Relaxed structures from a DFT study of these cases:
- a top Ag atom (originally bonded to 4 Cl) carrying 1 CH3 (the surface has 1 Cl fewer) on AgCl(100)
- the etch reaction AgCl(s) + CH4(g) → Ag(CH3)(g) + HCl(g) of bulk AgCl (Fm-3m)
- the reaction Ag* + Cl* + CH4(g) → Ag vacancy + Ag(CH3)(g) + HCl(g) at a top Ag atom (originally bonded to 4 Cl) on AgCl(100)
- the reaction Ag* + Cl* → Ag vacancy + AgCl(g) at a top Ag atom (originally bonded to 4 Cl) on AgCl(100)
- the reaction Ag* + Cl* + CH4(g) → Ag(CH3)* + HCl(g) at a top Ag atom (originally bonded to 4 Cl) on AgCl(100)
- the reaction Ag(CH3)* → Ag vacancy + Ag(CH3)(g) at a top Ag atom (originally bonded to 4 Cl) on AgCl(100)

They can include metastable forms and reference structures, such as a clean host or a free molecule. Learned potentials proposed many of the starting structures, and made any amorphous part.

A slab (47 Ag and 47 Cl atoms), relaxed in r2SCAN+rVV10 with the first 24 atoms held:
94
Lattice="14.0213 0 0 5.3928 12.9428 0 0 0 27.5" pbc="T T F"
Cl 13.381 0.359 6.003
Cl 8.549 1.81 6.003
Cl 2.591 2.523 6
Cl 11.781 3.973 6.004
Cl 5.829 4.673 6.002
Cl 15.015 6.129 6.002
Cl 9.067 6.83 6.003
Cl 4.235 8.28 6.004
Cl 12.298 8.995 6
Cl 7.466 10.445 6.003
Cl 15.536 11.145 6.001
Cl 10.701 12.6 6.002
Ag 2.151 0.053 6.426
Ag 11.001 1.276 6.421
Ag 5.385 2.205 6.422
Ag 14.23 3.431 6.425
Ag 8.618 4.361 6.425
Ag 3.445 5.585 6.424
Ag 11.858 6.525 6.427
Ag 6.687 7.746 6.421
Ag 15.091 8.678 6.423
Ag 9.914 9.901 6.424
Ag 18.325 10.831 6.424
Ag 13.153 12.059 6.423
Ag 8.642 1.092 8.645
Ag 3.21 2.112 8.634
Ag 12.996 8.651 8.62
Ag 0.068 0 8.655
Ag 11.815 3.238 8.701
Ag 6.468 4.252 8.656
Ag 15.096 5.383 8.691
Ag 9.736 6.545 8.66
Ag 4.322 7.524 8.685
Ag 7.507 9.65 8.727
Ag 16.147 10.819 8.671
Cl 11.299 0.519 8.986
Cl 5.922 1.478 9.034
Cl 14.497 2.664 8.98
Cl 9.163 3.83 9.008
Cl 3.746 4.791 8.969
Cl 12.436 5.974 8.982
Cl 6.976 6.962 9.002
Cl 15.705 8.137 8.977
Cl 4.893 10.295 8.984
Cl 13.24 11.372 9.023
Cl 10.234 9.324 9.051
Cl 8.342 12.343 9.057
Ag 10.825 11.865 10.125
Cl 0.092 0.043 11.393
Cl 8.633 1.052 11.416
Cl 3.226 2.151 11.42
Cl 6.45 4.237 11.428
Cl 9.771 6.608 11.404
Cl 13.004 8.729 11.372
Cl 16.17 10.847 11.414
Cl 11.766 3.277 11.486
Cl 15.057 5.38 11.46
Cl 4.251 7.51 11.468
Cl 7.446 9.653 11.537
Ag 5.907 1.464 11.593
Ag 10.152 9.372 11.621
Ag 8.261 12.275 11.63
Ag 13.38 11.376 11.707
Ag 11.357 0.571 11.794
Ag 14.49 2.685 11.799
Ag 9.119 3.927 11.847
Ag 3.707 4.819 11.767
Ag 12.441 6.018 11.761
Ag 6.983 6.999 11.812
Ag 15.663 8.14 11.784
Ag 4.831 10.278 11.782
Ag 10.825 11.858 13.147
Ag 5.689 12.186 13.98
Ag 9.22 0.734 14.08
Cl 5.982 1.256 14.118
Ag 3.388 2.137 14.146
Ag 12.19 2.967 14.143
Ag 6.805 3.938 14.107
Ag 9.863 6.087 14.106
Ag 4.839 7.247 14.09
Ag 12.955 8.332 14.077
Cl 10.665 9.485 14.072
Ag 16.256 10.48 14.145
Ag 15.406 5.288 14.215
Cl 8.216 12.444 14.166
Cl 13.834 11.291 14.311
Cl 11.978 0.344 14.425
Cl 4.216 4.74 14.448
Cl 12.28 5.658 14.45
Cl 7.443 6.542 14.412
Cl 14.879 2.854 14.477
Cl 9.351 3.215 14.482
Cl 15.43 7.779 14.464
Cl 4.641 9.77 14.484

A slab (47 Ag and 47 Cl atoms), relaxed in r2SCAN+rVV10 with the first 24 atoms held:
94
Lattice="14.0213 0 0 5.3928 12.9428 0 0 0 27.5" pbc="T T F"
Cl 13.381 0.359 6.003
Cl 8.549 1.81 6.003
Cl 2.591 2.523 6
Cl 11.781 3.973 6.004
Cl 5.829 4.673 6.002
Cl 15.015 6.129 6.002
Cl 9.067 6.83 6.003
Cl 4.235 8.28 6.004
Cl 12.298 8.995 6
Cl 7.466 10.445 6.003
Cl 15.536 11.145 6.001
Cl 10.701 12.6 6.002
Ag 2.151 0.053 6.426
Ag 11.001 1.276 6.421
Ag 5.385 2.205 6.422
Ag 14.23 3.431 6.425
Ag 8.618 4.361 6.425
Ag 3.445 5.585 6.424
Ag 11.858 6.525 6.427
Ag 6.687 7.746 6.421
Ag 15.091 8.678 6.423
Ag 9.914 9.901 6.424
Ag 18.325 10.831 6.424
Ag 13.153 12.059 6.423
Ag 13.018 8.651 8.635
Ag 7.517 9.658 8.636
Ag 8.609 1.075 8.652
Ag 3.194 2.132 8.701
Ag 11.818 3.24 8.703
Ag 6.464 4.243 8.68
Ag 15.091 5.383 8.673
Ag 9.747 6.512 8.65
Ag 4.318 7.521 8.696
Ag 16.129 10.805 8.667
Ag 5.448 12.93 8.667
Cl 11.276 0.503 8.967
Cl 14.486 2.652 8.996
Cl 9.166 3.803 8.999
Cl 3.748 4.795 8.993
Cl 12.43 5.979 8.994
Cl 6.989 6.94 8.974
Cl 15.697 8.136 8.984
Cl 10.254 9.293 9.011
Cl 4.89 10.281 8.974
Cl 13.18 11.383 9.046
Cl 5.905 1.521 9.065
Cl 8.32 12.368 9.056
Ag 10.75 11.86 10.119
Cl 8.626 1.058 11.439
Cl 15.075 5.456 11.43
Cl 9.768 6.579 11.407
Cl 12.99 8.711 11.416
Cl 7.524 9.688 11.396
Cl 16.109 10.813 11.396
Cl 5.413 12.911 11.42
Cl 3.185 2.132 11.516
Cl 11.797 3.267 11.489
Cl 6.49 4.241 11.484
Cl 4.324 7.529 11.472
Ag 5.82 1.419 11.619
Ag 10.239 9.295 11.567
Ag 11.337 0.545 11.729
Ag 6.999 6.932 11.737
Ag 13.316 11.401 11.722
Ag 8.18 12.419 11.706
Ag 14.56 2.707 11.772
Ag 9.179 3.851 11.813
Ag 3.721 4.787 11.77
Ag 12.471 5.978 11.824
Ag 15.715 8.159 11.845
Ag 4.842 10.267 11.763
Ag 10.677 11.753 13.129
Cl 5.928 1.033 14.094
Ag 9.423 6.086 14.065
Ag 12.83 8.255 14.074
Cl 10.43 9.411 14.085
Ag 16.105 10.444 14.117
Ag 8.72 0.75 14.154
Ag 11.68 3.075 14.207
Ag 6.291 3.861 14.163
Ag 15.197 5.069 14.166
Ag 4.249 7.405 14.223
Ag 7.431 9.565 14.152
Ag 19.401 12.921 14.152
Cl 13.674 11.093 14.318
Cl 7.81 12.057 14.251
Cl 11.453 0.432 14.43
Cl 14.341 2.74 14.417
Cl 7.152 7.083 14.449
Cl 4.53 9.934 14.444
Cl 8.795 3.375 14.503
Cl 4.005 4.896 14.451
Cl 11.885 5.728 14.466
Cl 15.327 7.599 14.478

A slab (47 Ag and 47 Cl atoms), relaxed in r2SCAN+rVV10 with the first 24 atoms held:
94
Lattice="14.0213 0 0 5.3928 12.9428 0 0 0 27.5" pbc="T T F"
Cl 13.381 0.359 6.003
Cl 8.549 1.81 6.003
Cl 2.591 2.523 6
Cl 11.781 3.973 6.004
Cl 5.829 4.673 6.002
Cl 15.015 6.129 6.002
Cl 9.067 6.83 6.003
Cl 4.235 8.28 6.004
Cl 12.298 8.995 6
Cl 7.466 10.445 6.003
Cl 15.536 11.145 6.001
Cl 10.701 12.6 6.002
Ag 2.151 0.053 6.426
Ag 11.001 1.276 6.421
Ag 5.385 2.205 6.422
Ag 14.23 3.431 6.425
Ag 8.618 4.361 6.425
Ag 3.445 5.585 6.424
Ag 11.858 6.525 6.427
Ag 6.687 7.746 6.421
Ag 15.091 8.678 6.423
Ag 9.914 9.901 6.424
Ag 18.325 10.831 6.424
Ag 13.153 12.059 6.423
Ag 15.098 5.361 8.632
Ag 9.759 6.463 8.627
Ag 8.641 1.045 8.693
Ag 11.872 3.2 8.675
Ag 4.292 7.528 8.681
Ag 12.968 8.594 8.651
Ag 7.51 9.71 8.667
Ag 16.178 10.761 8.704
Ag 10.773 11.868 8.651
Ag 5.426 12.926 8.667
Ag 3.256 2.142 8.767
Ag 6.507 4.326 8.796
Cl 11.284 0.497 8.998
Cl 6.007 1.71 9.002
Cl 14.555 2.647 9.012
Cl 9.181 3.794 8.969
Cl 3.809 4.803 9.047
Cl 12.42 5.914 9.001
Cl 6.947 6.95 9.002
Cl 15.701 8.095 9.002
Cl 10.169 9.139 8.975
Cl 4.876 10.258 9.023
Cl 13.435 11.31 9.005
Cl 8.136 12.431 9.038
Cl 15.061 5.329 11.381
Cl 9.782 6.521 11.432
Cl 12.976 8.542 11.405
Cl 10.808 11.879 11.43
Cl 0.039 0.035 11.472
Cl 11.771 3.21 11.47
Cl 7.474 9.661 11.489
Cl 16.117 10.821 11.515
Cl 8.602 1.228 11.562
Cl 3.358 2.123 11.634
Cl 4.206 7.576 11.559
Ag 5.987 1.674 11.743
Ag 9.209 3.864 11.729
Ag 7.005 7.084 11.737
Ag 10.291 9.223 11.684
Ag 11.346 0.494 11.768
Ag 14.629 2.682 11.818
Ag 3.78 4.811 11.751
Ag 4.818 10.342 11.84
Ag 13.391 11.235 11.771
Ag 15.61 8.056 11.878
Ag 8.129 12.451 11.899
Cl 6.649 4.497 11.966
Ag 12.486 5.873 11.964
Ag 9.085 0.045 13.836
Ag 8.933 6.504 13.835
Ag 5.147 7.281 13.952
Ag 5.013 3.014 14.103
Ag 12.533 3.359 14.08
Ag 15.034 4.831 14.136
Ag 12.445 8.018 14.099
Ag 7.396 9.15 14.105
Ag 10.201 11.887 14.135
Ag 15.894 9.941 14.196
Ag 19.085 12.539 14.158
Cl 10.218 9.267 14.347
Cl 3.752 5.07 14.439
Cl 14.89 7.334 14.426
Cl 7.55 11.755 14.422
Cl 11.45 0.874 14.47
Cl 6.283 0.975 14.487
Cl 14.832 2.362 14.499
Cl 11.32 5.531 14.47
Cl 4.332 9.885 14.472
Cl 13.546 10.74 14.486
Cl 7.155 7.013 15.474
